Relaxed point defects in InGa2Sb3 (Cc)

Each is one defect in a periodic cell, named by the atoms that it adds and removes. Nearby atoms may have rearranged, and its site needn't be the most stable one. Unless it was free, the lattice is the bulk crystal's, which may come from another functional.

One Sb vacancy (Ga16In8Sb23, charge -3), loosely relaxed in r2SCAN+rVV10:
47
Lattice="-6.3467 6.6245 7.195 -6.3467 -6.6245 7.195 8.933 6.6245 7.2073" pbc="T T T"
In -1.327 -1.132 3.539
Ga -1.266 3.297 3.672
Sb 1.312 3.358 4.407
Sb -2.58 1.161 4.589
Ga 5.077 5.511 7.032
Ga 1.295 3.3 7.138
In -6.296 -5.447 7.248
Ga -6.289 3.222 7.244
Ga -2.605 5.541 7.305
Ga -2.825 -2.673 7.461
In -2.81 0.44 7.457
Ga -5.902 -1.146 7.67
Sb 7.61 5.411 7.907
Sb 0.038 1.114 8.025
Sb -3.736 3.244 8.057
Sb 3.781 3.455 8.135
Sb -0.01 5.408 8.082
In -3.992 -1.141 9.781
Ga 0.03 1.06 10.705
Ga -3.832 3.316 10.732
Ga -3.838 7.75 10.734
Ga 3.889 3.386 10.842
Ga -7.598 1.182 10.854
In 0.13 5.484 10.947
Ga 3.883 7.673 10.868
Sb -1.38 -1.096 11.477
Sb -5.022 1.057 11.507
Sb 2.53 1.215 11.614
Sb -1.283 7.856 11.583
Sb -1.303 3.169 11.718
Sb -4.981 5.529 11.69
Sb 2.521 9.811 11.746
Sb -8.739 -1.074 11.807
Sb -8.947 3.255 11.875
Sb 2.792 5.517 12.023
In -5.068 1.117 14.357
Ga -1.233 3.222 14.405
Ga -5.048 5.535 14.387
In -1.212 7.778 14.398
Sb -6.432 3.433 15.235
Sb -2.522 5.41 15.201
Sb -9.951 1.277 15.279
Sb -2.422 1.027 15.355
Sb 1.241 3.45 15.384
Sb 1.417 7.674 15.383
Ga -6.299 3.396 17.908
In -2.453 5.486 18.029

One Sb vacancy (Ga16In8Sb23, charge +1), loosely relaxed in r2SCAN+rVV10:
47
Lattice="-6.3467 6.6245 7.195 -6.3467 -6.6245 7.195 8.933 6.6245 7.2073" pbc="T T T"
In -1.31 -1.058 3.589
Ga -1.255 3.302 3.715
Sb 1.332 3.378 4.335
Sb -2.637 1.157 4.658
Ga 1.27 3.29 7.074
Ga -6.338 3.319 7.249
Ga -2.5 5.413 7.212
Ga 5.014 5.532 7.15
Ga -6.194 -1.009 7.32
In -2.889 0.643 7.552
Sb 0.028 5.414 8.025
Sb 7.543 5.437 7.983
Sb -0.022 1.101 8.068
Sb -3.839 3.316 8.147
Sb 3.754 3.399 8.119
In -3.736 -0.962 10.099
Ga 0.033 1.106 10.752
Ga 3.802 3.347 10.802
Ga -3.815 3.392 10.798
Ga -3.786 7.756 10.823
Ga 3.864 7.755 10.838
Ga -7.572 1.118 10.854
In 0.079 5.479 10.855
Sb -5.034 1.163 11.539
Sb -1.265 -1.048 11.631
Sb 2.517 1.204 11.617
Sb -1.25 7.843 11.571
Sb -8.965 3.242 11.702
Sb -1.3 3.205 11.718
Sb -4.993 5.567 11.714
Sb -8.767 -1.091 11.767
Sb 2.749 5.554 11.823
Sb 2.511 9.841 11.779
Ga -8.66 2.853 14.291
In -4.997 1.11 14.365
In 2.523 1.171 14.419
Ga -1.209 3.339 14.372
Ga -5.09 5.605 14.354
In -1.234 7.743 14.364
Sb -2.572 5.441 15.223
Sb -6.323 3.462 15.326
Sb -10.098 0.95 15.366
Sb -2.358 1.141 15.361
Sb 1.304 3.494 15.427
Sb 1.416 7.75 15.392
Ga -6.313 3.411 18.023
In -2.485 5.49 18.034

One Sb vacancy (Ga16In8Sb23, charge -1), loosely relaxed in r2SCAN+rVV10:
47
Lattice="-6.3467 6.6245 7.195 -6.3467 -6.6245 7.195 8.933 6.6245 7.2073" pbc="T T T"
In -1.359 -1.134 3.631
Ga -1.227 3.335 3.646
Sb 1.345 3.332 4.382
Sb -2.586 1.196 4.619
Ga 1.27 3.231 7.117
Ga -2.503 5.505 7.23
Ga 4.995 5.521 7.158
In -6.37 -5.507 7.253
Ga -5.746 -1.075 7.291
Ga -6.36 3.27 7.257
In -3.063 0.646 7.534
Ga -3.066 -2.951 7.585
Sb -0.08 1.075 8.048
Sb 0.062 5.42 7.996
Sb 7.529 5.403 7.997
Sb 3.794 3.343 8.106
Sb -3.821 3.389 8.104
In -3.624 -1.164 10.013
Ga 0.045 1.096 10.726
Ga -3.843 3.341 10.772
Ga 3.895 3.339 10.8
In 0.079 5.493 10.829
Ga -3.845 7.692 10.774
Ga 3.906 7.739 10.809
Ga -7.569 1.165 10.869
Sb -4.98 1.044 11.486
Sb -1.201 -1.086 11.629
Sb 2.533 1.215 11.62
Sb -1.279 7.84 11.563
Sb -1.293 3.199 11.689
Sb -5.011 5.515 11.742
Sb -8.746 -1.077 11.765
Sb 2.771 5.537 11.777
Sb 2.525 9.812 11.757
Sb -8.982 3.239 11.935
In -5.072 1.205 14.34
Ga -1.142 3.331 14.356
Ga -5.142 5.523 14.404
In -1.151 7.696 14.364
Sb -2.558 5.407 15.208
Sb -10.035 1.071 15.321
Sb -2.377 1.169 15.319
Sb -6.555 3.457 15.272
Sb 1.419 3.546 15.35
Sb 1.528 7.618 15.375
Ga -6.288 3.369 17.936
In -2.477 5.487 18.034

One Sb vacancy (Ga16In8Sb23, charge -2, atomic moments summing to 0.5 μB), loosely relaxed in r2SCAN+rVV10:
47
Lattice="-6.3467 6.6245 7.195 -6.3467 -6.6245 7.195 8.933 6.6245 7.2073" pbc="T T T"
In -1.336 -1.131 3.631
Ga -1.21 3.308 3.688
Sb 1.388 3.48 4.315
Sb -2.584 1.196 4.624
Ga 5.06 5.512 7.028
Ga 1.322 3.328 7.053
Ga -2.519 5.511 7.221
In -6.361 -5.461 7.256
Ga -6.346 3.271 7.255
Ga -6.099 -1.069 7.532
In -2.732 0.873 7.512
Ga -2.7 -3.167 7.557
Sb 0.014 5.415 8.049
Sb 7.554 5.42 7.986
Sb 0.098 1.156 8.072
Sb -3.837 3.424 8.155
Sb 3.772 3.463 8.155
In -3.734 -1.236 9.239
Ga 0.03 1.045 10.752
Ga -3.874 3.285 10.831
Ga -3.865 7.753 10.832
Ga -7.535 1.186 10.927
Ga 3.886 3.38 10.873
In 0.098 5.487 10.902
Ga 3.888 7.694 10.858
Sb -4.931 0.891 11.392
Sb -1.426 -1.092 11.476
Sb 2.527 1.219 11.639
Sb -1.289 7.86 11.579
Sb -1.311 3.171 11.706
Sb -8.75 -1.078 11.76
Sb -4.998 5.519 11.763
Sb 2.515 9.807 11.773
Sb -8.955 3.246 11.962
Sb 2.753 5.538 11.962
In -5.023 1.081 14.236
Ga -1.242 3.244 14.383
Ga -5.104 5.53 14.421
In -1.253 7.783 14.391
Sb -2.549 5.41 15.211
Sb -2.412 1.05 15.347
Sb -6.372 3.361 15.28
Sb -10.044 1.056 15.368
Sb 1.239 3.468 15.401
Sb 1.378 7.732 15.44
Ga -6.304 3.412 17.961
In -2.483 5.486 18.039

One Sb vacancy (Ga16In8Sb23, charge -4, atomic moments summing to 0.6 μB), relaxed in r2SCAN+rVV10:
47
Lattice="-6.3467 6.6245 7.195 -6.3467 -6.6245 7.195 8.933 6.6245 7.2073" pbc="T T T"
In -1.332 -1.143 3.581
Ga -1.292 3.307 3.6
Sb 1.254 3.305 4.463
Sb -2.58 1.191 4.563
Ga 5.1 5.508 7.112
Ga 1.245 3.251 7.157
In -6.327 -5.429 7.268
Ga -6.303 3.199 7.255
Ga -2.628 5.556 7.29
In -2.905 0.398 7.44
Ga -2.968 -2.552 7.465
Ga -5.571 -1.174 7.565
Sb -0.03 5.417 8.03
Sb 7.634 5.402 7.956
Sb -0.03 1.085 8.062
Sb -3.741 3.237 8.051
Sb 3.764 3.417 8.111
In -3.857 -1.174 10.059
Ga 0.039 1.066 10.738
Ga -3.833 3.311 10.729
Ga -3.843 7.754 10.727
Ga -7.621 1.167 10.772
Ga 3.897 3.387 10.798
Ga 3.89 7.661 10.826
In 0.107 5.486 10.87
Sb -5.064 1.087 11.533
Sb -1.284 -1.101 11.607
Sb 2.538 1.229 11.625
Sb -1.292 7.852 11.577
Sb -1.309 3.177 11.718
Sb -4.974 5.527 11.704
Sb 2.534 9.793 11.748
Sb -8.756 -1.075 11.785
Sb -8.95 3.211 11.856
Sb 2.753 5.511 11.932
In -5.097 1.17 14.363
Ga -1.194 3.242 14.409
Ga -5.067 5.533 14.404
In -1.158 7.771 14.393
Sb -2.529 5.42 15.193
Sb -2.431 1.059 15.335
Sb -9.967 1.318 15.269
Sb -6.506 3.461 15.26
Sb 1.298 3.55 15.327
Sb 1.495 7.572 15.319
Ga -6.284 3.385 17.923
In -2.474 5.487 18.023

One Ga vacancy (Ga15In8Sb24, charge -3), relaxed in r2SCAN+rVV10:
47
Lattice="-6.3467 6.6245 7.195 -6.3467 -6.6245 7.195 8.933 6.6245 7.2073" pbc="T T T"
In -1.252 -1.11 3.625
Sb -2.576 1.256 4.424
Sb 1.184 3.145 4.784
In -6.3 -5.476 7.162
Ga -6.348 3.255 7.206
In -2.405 1.144 7.26
Ga 5.111 5.43 7.254
Ga -2.374 5.494 7.257
Sb 0.145 4.993 7.89
Sb -3.816 -1.192 8.015
Sb 7.643 5.438 8.017
Sb 0.267 1.449 8.058
Sb -3.858 3.426 8.136
Sb 3.532 3.475 8.068
Ga -0.014 1.09 10.676
Ga 3.9 3.367 10.684
In -0.002 5.498 10.653
Ga -7.495 -3.273 10.754
In -3.86 -1.265 10.843
Ga -7.581 1.077 10.814
Ga -3.823 3.361 10.82
Ga 3.858 7.709 10.785
Ga -3.83 7.837 10.775
Sb 2.512 1.251 11.571
Sb -1.294 7.833 11.608
Sb -5.084 1.176 11.66
Sb -8.927 3.192 11.736
Sb -1.307 3.201 11.722
Sb 2.65 5.513 11.711
Sb 2.515 9.823 11.729
Sb -8.77 -1.128 11.754
Sb -1.174 -1.068 11.767
Sb -4.95 5.587 11.771
Ga -8.845 3.27 14.414
Ga -1.29 3.267 14.386
Ga 2.607 5.525 14.368
In -1.294 7.883 14.442
In -5.197 0.963 14.502
Ga -5.138 5.679 14.463
Sb -2.572 5.451 15.186
Sb -10.002 1.056 15.318
Sb -2.452 1.054 15.317
Sb -6.338 3.439 15.318
Sb 1.237 3.427 15.294
Sb 1.383 7.69 15.348
Ga -6.344 3.377 17.99
In -2.489 5.516 17.995

One In vacancy (Ga16In7Sb24, charge -3), relaxed in r2SCAN+rVV10:
47
Lattice="-6.3467 6.6245 7.195 -6.3467 -6.6245 7.195 8.933 6.6245 7.2073" pbc="T T T"
In -1.287 -1.131 3.442
Sb -2.57 1.213 4.421
Sb 1.199 3.157 4.498
In -2.55 1.133 7.231
Ga 1.328 3.262 7.166
Ga -2.566 5.633 7.223
Ga 5.264 5.54 7.27
Sb 7.82 5.828 7.866
Sb -3.856 -1.258 7.982
Sb -0.038 5.383 8.009
Sb -3.885 3.462 8.112
Sb 3.82 3.453 8.141
Sb 0.133 1.087 8.162
Ga -7.641 -3.268 10.65
Ga -3.781 7.719 10.627
In -3.787 -1.163 10.79
Ga -7.641 1.088 10.782
Ga 0.18 1.112 10.844
Ga 3.791 3.225 10.818
Ga -3.788 3.378 10.784
In 0.039 5.467 10.827
Ga 3.836 7.724 10.836
Sb -5.111 1.21 11.594
Sb -1.302 7.839 11.586
Sb -8.807 -1.115 11.734
Sb -8.945 3.215 11.708
Sb -4.994 5.565 11.713
Sb -1.14 -1.054 11.768
Sb -1.304 3.162 11.764
Sb 2.69 5.496 11.778
Sb 2.535 9.855 11.776
Sb 2.526 1.256 12.038
In -5.067 1.129 14.413
Ga -8.92 3.144 14.409
Ga -5.022 5.517 14.377
In -1.239 7.746 14.405
Ga -1.103 3.246 14.467
Ga 2.5 5.377 14.463
Ga 2.467 10.031 14.481
Sb -10.406 1.08 15.177
Sb 1.445 3.025 15.213
Sb -2.521 5.376 15.244
Sb -6.408 3.441 15.33
Sb 1.428 7.698 15.328
Sb -2.414 1.082 15.359
Ga -6.3 3.376 18.012
In -2.579 5.641 18.065

One interstitial Sb atom (Ga16In8Sb25, charge +1), relaxed in r2SCAN+rVV10:
49
Lattice="-6.3467 6.6245 7.195 -6.3467 -6.6245 7.195 8.933 6.6245 7.2073" pbc="T T T"
In -1.252 -1.141 3.59
Sb -2.453 1.254 4.39
Sb 1.191 3.232 4.393
Ga 1.351 3.286 7.025
Ga 5.2 5.472 7.14
In -6.323 -5.512 7.193
Ga -6.307 -1.124 7.182
In -2.461 1.113 7.178
Ga -2.534 5.482 7.263
Sb -3.773 -1.246 7.942
Sb 0.062 5.461 7.852
Sb 0.188 1.133 8.081
Sb -3.863 3.36 8.11
Sb 3.813 3.462 8.14
Sb 1.137 4.375 10.23
Ga -7.628 -3.198 10.703
In -3.655 -1.179 10.729
Ga 0.137 1.204 10.738
Ga -4.099 3.239 10.73
Ga -3.89 7.742 10.728
Ga -7.644 0.903 10.757
Ga 4.15 3.351 10.807
Ga 4.012 7.825 10.776
In -1.076 5.364 11.447
Sb -5.185 1.018 11.562
Sb 2.63 1.297 11.617
Sb -1.038 -1.074 11.687
Sb -8.717 3.087 11.729
Sb -4.97 5.535 11.724
Sb -1.455 8.056 11.665
Sb 2.531 9.777 11.733
Sb -8.881 -1.159 11.791
Sb 3.099 5.597 11.783
Sb -1.752 2.704 11.885
In -4.949 1.198 14.344
Ga -8.799 3.225 14.367
Ga -5.006 5.544 14.375
Ga 2.594 9.849 14.385
Ga -1.27 3.198 14.474
In -1.238 7.78 14.457
Sb -2.523 5.392 15.221
Sb 1.322 12.006 15.2
Sb -10.023 1.079 15.306
Sb -6.325 3.436 15.289
Sb 1.25 3.42 15.254
Sb 1.419 7.663 15.32
Sb -2.356 0.989 15.372
Ga -6.229 3.34 17.923
In -2.569 5.494 18.025

One interstitial Sb atom (Ga16In8Sb25, charge +3), relaxed in r2SCAN+rVV10:
49
Lattice="-6.3467 6.6245 7.195 -6.3467 -6.6245 7.195 8.933 6.6245 7.2073" pbc="T T T"
In -1.216 -1.101 3.574
Sb -2.567 1.199 4.401
Sb 1.165 3.188 4.359
Ga 1.285 3.249 6.97
Ga -6.352 -1.11 7.205
In -2.556 1.172 7.185
Ga -2.569 5.485 7.194
Ga 5.122 5.56 7.249
In -6.36 -5.495 7.272
Sb -3.821 -1.203 7.939
Sb -0.036 5.418 7.993
Sb 7.621 5.383 8.001
Sb 0.11 1.041 8.122
Sb -3.9 3.423 8.124
Sb 3.805 3.429 8.163
Sb 1.285 3.36 9.964
Ga -7.7 -3.255 10.749
In -3.832 -1.125 10.713
Ga -3.839 7.699 10.729
Ga -7.546 1.061 10.771
Ga -3.846 3.354 10.756
Ga 3.886 7.747 10.751
Ga -0.052 0.911 10.881
Ga 4.093 3.348 10.931
In -0.186 5.795 10.928
Sb -5.075 1.185 11.623
Sb 2.595 1.149 11.656
Sb -1.334 3.207 11.714
Sb -4.948 5.547 11.745
Sb 2.672 5.562 11.738
Sb -1.432 8.087 11.701
Sb 2.536 9.798 11.744
Sb -1.253 -1.197 11.799
Sb -8.759 -1.072 11.759
Sb -8.741 3.19 11.785
In -5.025 1.152 14.414
Ga -8.85 3.261 14.432
Ga -1.184 3.266 14.372
Ga -5.002 5.482 14.385
Ga 2.566 9.869 14.385
In -1.238 7.714 14.48
Sb -2.524 5.364 15.197
Sb -10.029 1.067 15.304
Sb -2.391 1.119 15.314
Sb -6.375 3.433 15.343
Sb 1.255 3.434 15.317
Sb 1.413 7.704 15.342
Ga -6.242 3.402 17.966
In -2.44 5.425 17.979

One interstitial Sb atom (Ga16In8Sb25, charge -1), relaxed in r2SCAN+rVV10:
49
Lattice="-6.3467 6.6245 7.195 -6.3467 -6.6245 7.195 8.933 6.6245 7.2073" pbc="T T T"
In -1.197 -1.13 3.509
Ga -1.125 3.355 3.705
Sb -2.549 1.218 4.38
Sb 1.331 3.109 4.617
Ga -2.544 5.691 6.982
In -2.4 0.931 7.14
In -6.243 -5.559 7.221
Ga -2.507 -3.22 7.166
Ga 4.971 5.583 7.185
Ga 1.315 3.171 7.27
Sb 7.465 5.43 7.913
Sb -3.926 -1.191 8.013
Sb 0.299 0.888 8.121
Sb -4.595 4.486 8.09
Sb -0.131 5.263 8.066
Sb 3.777 3.427 8.163
Sb -2.45 2.985 8.923
Ga -7.572 1.204 10.714
In -3.82 -1.161 10.81
Ga 0.112 1.047 10.8
Ga 3.875 3.345 10.812
Ga -3.712 7.655 10.775
Ga 3.854 7.666 10.809
In -0.023 5.396 10.871
Ga -3.586 3.063 11.24
Sb 2.465 9.8 11.544
Sb -8.693 -1.029 11.59
Sb 2.613 1.173 11.631
Sb -1.234 7.829 11.61
Sb -1.173 -1.09 11.733
Sb -8.923 3.256 11.711
Sb -4.864 5.401 11.655
Sb 2.653 5.505 11.747
Sb -5.18 1.094 11.77
Sb -1.075 3.074 12.088
Ga 2.417 9.872 14.138
Ga -4.845 5.415 14.303
Ga 2.543 5.523 14.387
In -1.253 7.757 14.41
In -5.19 1.031 14.573
Ga -0.99 3.166 14.687
Sb -2.407 5.331 15.197
Sb -9.924 1.23 15.319
Sb -6.393 3.479 15.266
Sb 1.4 7.75 15.284
Sb -2.497 1.112 15.378
Sb 1.464 3.371 15.474
Ga -6.379 3.375 17.893
In -2.441 5.463 17.977

One interstitial Sb atom (Ga16In8Sb25, charge -3), loosely relaxed in r2SCAN+rVV10:
49
Lattice="-6.3467 6.6245 7.195 -6.3467 -6.6245 7.195 8.933 6.6245 7.2073" pbc="T T T"
In -1.44 -1.082 3.579
Sb -2.489 1.407 4.347
Sb 1.599 2.878 4.577
Ga -2.63 5.504 6.892
In -2.68 1.237 7.141
In -6.319 -5.354 7.248
Ga -6.289 -1.19 7.225
Ga 1.277 3.322 7.158
Ga 5.053 5.624 7.191
Sb -4.099 3.545 7.877
Sb -0.154 5.391 7.971
Sb 7.554 5.517 7.982
Sb -3.805 -1.183 8.075
Sb 3.761 3.489 8.139
Sb -0.082 1.342 8.325
Sb -2.3 3.813 10.165
Ga -3.101 6.381 10.425
Ga -7.112 -3.309 10.699
Ga -7.698 1.091 10.685
In 0.429 5.761 10.73
Ga 3.941 7.915 10.745
Ga 3.907 3.359 10.786
In -3.853 -1.183 10.925
Ga 0.179 1.276 10.971
Sb -8.606 -1.219 11.532
Sb -5.239 1.214 11.498
Sb 2.745 1.131 11.632
Sb -1.225 7.881 11.564
Sb 2.368 9.867 11.628
Sb -1.166 -0.911 11.736
Sb -8.936 3.168 11.737
Sb 3.004 5.653 11.769
Sb -5.267 5.975 11.939
Ga -4.161 3.537 11.977
Sb -0.22 3.48 12.369
Ga -2.479 3.341 13.739
In -5.192 1.037 14.303
Ga 2.357 9.951 14.265
Ga -8.874 3.272 14.422
In -1.286 7.799 14.363
Ga -5.209 5.848 14.609
Sb -6.372 3.498 15.226
Sb -2.668 5.517 15.215
Sb 1.375 7.699 15.247
Sb -9.998 0.992 15.291
Sb -2.536 1.174 15.289
Sb 1.132 3.468 15.349
Ga -6.441 3.5 17.862
In -2.367 5.385 17.991

One interstitial Sb atom (Ga16In8Sb25, charge +2, atomic moments summing to 0.5 μB), loosely relaxed in r2SCAN+rVV10:
49
Lattice="-6.3467 6.6245 7.195 -6.3467 -6.6245 7.195 8.933 6.6245 7.2073" pbc="T T T"
In -1.208 -1.11 3.587
Sb 1.127 3.199 4.344
Sb -2.572 1.188 4.397
Ga 1.31 3.237 6.94
Ga -6.33 -1.108 7.209
In -2.548 1.161 7.182
Ga -2.56 5.482 7.196
In -6.358 -5.492 7.266
Ga 5.123 5.556 7.251
Sb -3.811 -1.209 7.958
Sb -0.028 5.412 7.992
Sb 7.621 5.385 8.012
Sb 0.117 1.051 8.099
Sb -3.902 3.415 8.12
Sb 3.82 3.423 8.159
Sb 1.325 3.378 9.902
Ga -7.735 -3.252 10.749
In -3.82 -1.138 10.733
Ga -3.848 7.72 10.74
Ga -0.036 0.913 10.846
Ga -7.545 1.059 10.778
Ga -3.818 3.347 10.76
Ga 3.881 7.732 10.764
Ga 4.087 3.383 10.931
In -0.188 5.795 10.935
Sb -5.07 1.186 11.618
Sb 2.589 1.167 11.653
Sb -1.318 3.2 11.7
Sb -4.932 5.541 11.74
Sb -1.441 8.103 11.713
Sb 2.537 9.795 11.746
Sb -1.244 -1.2 11.816
Sb -8.783 -1.061 11.757
Sb -8.747 3.184 11.799
Sb 2.643 5.582 11.753
In -5.034 1.152 14.409
Ga -8.843 3.254 14.445
Ga -1.198 3.257 14.356
Ga -5.022 5.484 14.375
Ga 2.565 9.871 14.386
In -1.232 7.699 14.48
Sb -2.544 5.353 15.199
Sb -10.028 1.062 15.315
Sb -2.399 1.115 15.324
Sb 1.247 3.442 15.315
Sb 1.422 7.697 15.35
Sb -6.373 3.43 15.355
Ga -6.245 3.403 17.98
In -2.463 5.439 17.986

One interstitial Sb atom (Ga16In8Sb25, charge -2, atomic moments summing to 0.5 μB), loosely relaxed in r2SCAN+rVV10:
49
Lattice="-6.3467 6.6245 7.195 -6.3467 -6.6245 7.195 8.933 6.6245 7.2073" pbc="T T T"
In -1.421 -1.084 3.576
Sb -2.5 1.382 4.327
Sb 1.54 2.905 4.504
Ga -2.521 5.54 6.887
In -2.584 1.181 7.138
Ga 1.284 3.338 7.116
In -6.281 -5.383 7.212
Ga -6.256 -1.158 7.209
Ga 5.062 5.625 7.202
Sb -4 3.524 7.758
Sb -0.086 5.394 8.026
Sb 7.569 5.531 7.987
Sb -3.792 -1.177 8.09
Sb 3.759 3.487 8.117
Sb -0.027 1.372 8.353
Sb -2.499 3.891 10.131
Ga -3.183 6.479 10.439
Ga -7.207 -3.311 10.677
Ga -7.685 1.111 10.674
Ga 3.918 3.363 10.77
In 0.411 5.73 10.788
Ga 3.932 7.909 10.754
In -3.851 -1.176 10.925
Ga 0.209 1.216 10.985
Sb -8.608 -1.19 11.504
Sb -5.255 1.193 11.549
Sb 2.763 1.133 11.611
Sb -1.235 7.87 11.572
Sb -8.924 3.177 11.741
Sb 2.393 9.865 11.675
Sb -1.167 -0.938 11.756
Sb 3.002 5.647 11.766
Ga -4.225 3.523 12.009
Sb -5.292 5.954 11.987
Sb -0.334 3.418 12.348
Ga -2.532 3.327 13.76
In -5.194 1.065 14.344
Ga 2.371 9.948 14.325
Ga -8.865 3.284 14.425
In -1.296 7.792 14.361
Ga -5.212 5.852 14.643
Sb 1.166 3.46 15.224
Sb -2.668 5.505 15.214
Sb 1.374 7.691 15.244
Sb -9.978 0.997 15.263
Sb -2.527 1.175 15.304
Sb -6.374 3.512 15.26
Ga -6.42 3.484 17.902
In -2.365 5.378 17.98

Sb in place of one Ga atom (Ga31In16Sb49, charge +2), relaxed in r2SCAN+rVV10:
96
Lattice="5.0536 0 -14.3962 -15.2797 0 -0.0123 -7.6398 13.2489 -0.0061" pbc="T T T"
Sb -10.221 5.523 -14.406
Sb -0.097 5.398 -13.579
Sb -11.531 12.031 -13.597
Sb -3.897 12.014 -13.587
Sb -3.903 3.427 -13.46
Sb -7.519 5.405 -13.54
Sb -15.372 10.063 -13.466
Sb -7.719 10.072 -13.456
Sb -7.566 1.063 -13.444
Sb 0.064 1.076 -13.442
Sb -11.641 3.273 -13.4
Sb -3.739 7.706 -13.445
Sb -11.493 7.859 -13.401
Ga -7.653 1.082 -10.793
Ga -0.034 1.102 -10.791
Ga -3.848 3.362 -10.798
In -0.046 5.491 -10.786
Ga -3.849 7.725 -10.796
Ga -15.308 9.988 -10.806
Ga -7.657 10.005 -10.794
In -11.477 12.12 -10.803
In -3.839 12.109 -10.795
Ga -11.477 3.373 -10.715
In -7.673 5.492 -10.72
Ga -11.479 7.715 -10.722
Sb -5.145 1.218 -9.997
Sb 2.481 1.208 -9.995
Sb -1.334 7.847 -9.997
Sb -8.959 7.86 -9.991
Sb -8.973 3.174 -9.855
Sb -1.353 3.193 -9.862
Sb -12.812 9.832 -9.873
Sb -5.165 9.817 -9.865
Sb -16.474 12.159 -9.861
Sb -8.834 12.167 -9.853
Sb -12.679 5.539 -9.841
Sb -4.999 5.539 -9.847
In -12.743 1.123 -7.204
In -5.115 1.131 -7.203
Ga -1.301 3.25 -7.2
Ga -8.93 3.251 -7.189
Ga -12.744 5.525 -7.185
Ga -5.123 5.525 -7.193
In -16.581 7.764 -7.215
In -8.931 7.76 -7.19
Ga -12.748 9.89 -7.206
Ga -5.116 9.883 -7.204
Ga -16.57 12.149 -7.211
Ga -8.931 12.149 -7.203
Sb -10.23 5.402 -6.41
Sb -2.597 5.404 -6.416
Sb -14.059 12.029 -6.412
Sb -6.419 12.028 -6.405
Sb -10.098 1.077 -6.259
Sb -2.465 1.078 -6.261
Sb -14.079 3.426 -6.295
Sb -6.434 3.424 -6.27
Sb -13.927 7.711 -6.282
Sb -6.281 7.711 -6.257
Sb -17.899 10.057 -6.289
Sb -10.254 10.056 -6.276
Ga -10.187 1.081 -3.612
Ga -2.564 1.086 -3.618
Ga -13.975 3.286 -3.639
Ga -6.398 3.365 -3.614
In -10.18 5.491 -3.621
In -2.65 5.491 -3.626
Ga -6.393 7.723 -3.61
Ga -13.98 7.79 -3.635
Ga -17.841 10.003 -3.635
Ga -10.186 10.002 -3.619
In -14.004 12.129 -3.625
In -6.37 12.1 -3.616
Sb -15.191 5.53 -2.865
Sb -7.681 1.215 -2.804
Sb -0.054 1.199 -2.811
Sb -11.481 7.842 -2.823
Sb -3.872 7.864 -2.815
Sb -11.495 3.193 -2.695
Sb -3.895 3.173 -2.69
Sb -7.543 5.539 -2.659
Sb -15.346 9.835 -2.699
Sb -7.699 9.819 -2.672
Sb -19.008 12.163 -2.67
Sb -11.364 12.16 -2.665
In -19.19 7.747 -0.051
Ga -15.232 9.94 -0.056
In -15.236 1.064 -0.047
In -7.64 1.131 -0.017
Ga -11.429 3.182 -0.049
Ga -3.9 3.262 -0.046
Ga -7.658 5.522 -0.015
In -11.418 7.836 -0.042
Ga -7.64 9.879 -0.013
Ga -19.092 12.136 -0.024
Ga -11.453 12.16 -0.02

Sb in place of one In atom (Ga32In15Sb49, charge +2), relaxed in r2SCAN+rVV10:
96
Lattice="5.0536 0 -14.3962 -15.2797 0 -0.0123 -7.6398 13.2489 -0.0061" pbc="T T T"
Sb -7.694 5.424 -13.591
Sb -0.057 5.404 -13.584
Sb -11.528 12.033 -13.604
Sb -3.919 11.986 -13.574
Sb -3.91 3.426 -13.466
Sb -11.576 3.468 -13.472
Sb -11.39 7.692 -13.456
Sb -3.752 7.724 -13.452
Sb -15.352 10.035 -13.469
Sb -7.716 10.058 -13.462
Sb -7.503 1.085 -13.426
Sb 0.044 1.087 -13.438
Ga -0.051 1.098 -10.786
Ga -11.472 3.334 -10.77
Ga -3.85 3.372 -10.804
In -7.656 5.509 -10.798
In -0.033 5.486 -10.789
Ga -11.483 7.716 -10.803
Ga -3.842 7.727 -10.798
Ga -15.297 9.974 -10.807
Ga -7.669 9.996 -10.8
In -11.486 12.106 -10.809
Ga -7.698 1.099 -10.743
In -3.836 12.14 -10.742
Sb -5.149 1.217 -10.021
Sb 2.462 1.22 -9.981
Sb -8.972 7.849 -10.005
Sb -1.332 7.841 -9.996
Sb -8.98 3.217 -9.857
Sb -1.356 3.195 -9.859
Sb -12.656 5.527 -9.875
Sb -5.01 5.544 -9.858
Sb -12.804 9.813 -9.878
Sb -5.17 9.824 -9.879
Sb -8.841 12.161 -9.852
Sb -16.465 12.142 -9.85
In -12.745 1.134 -7.194
In -5.121 1.132 -7.202
Ga -8.93 3.261 -7.191
Ga -1.299 3.263 -7.196
Ga -12.746 5.51 -7.205
Ga -5.113 5.53 -7.207
In -16.571 7.758 -7.215
In -8.929 7.759 -7.211
Ga -12.753 9.873 -7.217
Ga -5.108 9.892 -7.204
Ga -16.563 12.146 -7.194
Ga -8.942 12.146 -7.2
Sb -10.233 5.408 -6.409
Sb -2.6 5.408 -6.408
Sb -14.047 12.021 -6.413
Sb -6.427 12.039 -6.404
Sb -10.095 1.082 -6.266
Sb -14.086 3.415 -6.266
Sb -6.431 3.434 -6.278
Sb -13.92 7.698 -6.279
Sb -6.279 7.714 -6.271
Sb -10.26 10.049 -6.283
Sb -17.893 10.052 -6.284
Sb -2.451 1.086 -6.246
Ga -10.182 1.098 -3.619
Ga -2.631 1.095 -3.587
Ga -13.986 3.414 -3.597
Ga -6.394 3.371 -3.619
In -10.186 5.508 -3.62
In -2.564 5.504 -3.621
Ga -14.008 7.734 -3.631
Ga -6.367 7.714 -3.622
Ga -17.828 9.979 -3.628
Ga -10.205 9.98 -3.629
In -14.033 12.115 -3.622
In -6.347 12.061 -3.608
Sb -0.054 1.212 -2.861
Sb -7.675 1.221 -2.807
Sb -11.504 7.842 -2.81
Sb -3.862 7.847 -2.805
Sb -11.497 3.197 -2.695
Sb -3.895 3.217 -2.686
Sb -7.543 5.545 -2.666
Sb -15.196 5.559 -2.686
Sb -15.337 9.816 -2.69
Sb -7.71 9.802 -2.694
Sb -11.381 12.142 -2.672
Sb -18.988 12.164 -2.686
Ga -11.455 3.309 -0.05
Ga -19.093 12.099 -0.05
Sb -15.272 1.125 -0.023
In -7.65 1.134 -0.021
Ga -3.872 3.236 -0.039
Ga -7.638 5.528 -0.017
Ga -15.227 5.551 -0.05
In -19.086 7.744 -0.033
In -11.449 7.774 -0.026
Ga -15.277 9.878 -0.03
Ga -7.586 9.857 -0.049
Ga -11.506 12.179 -0.036
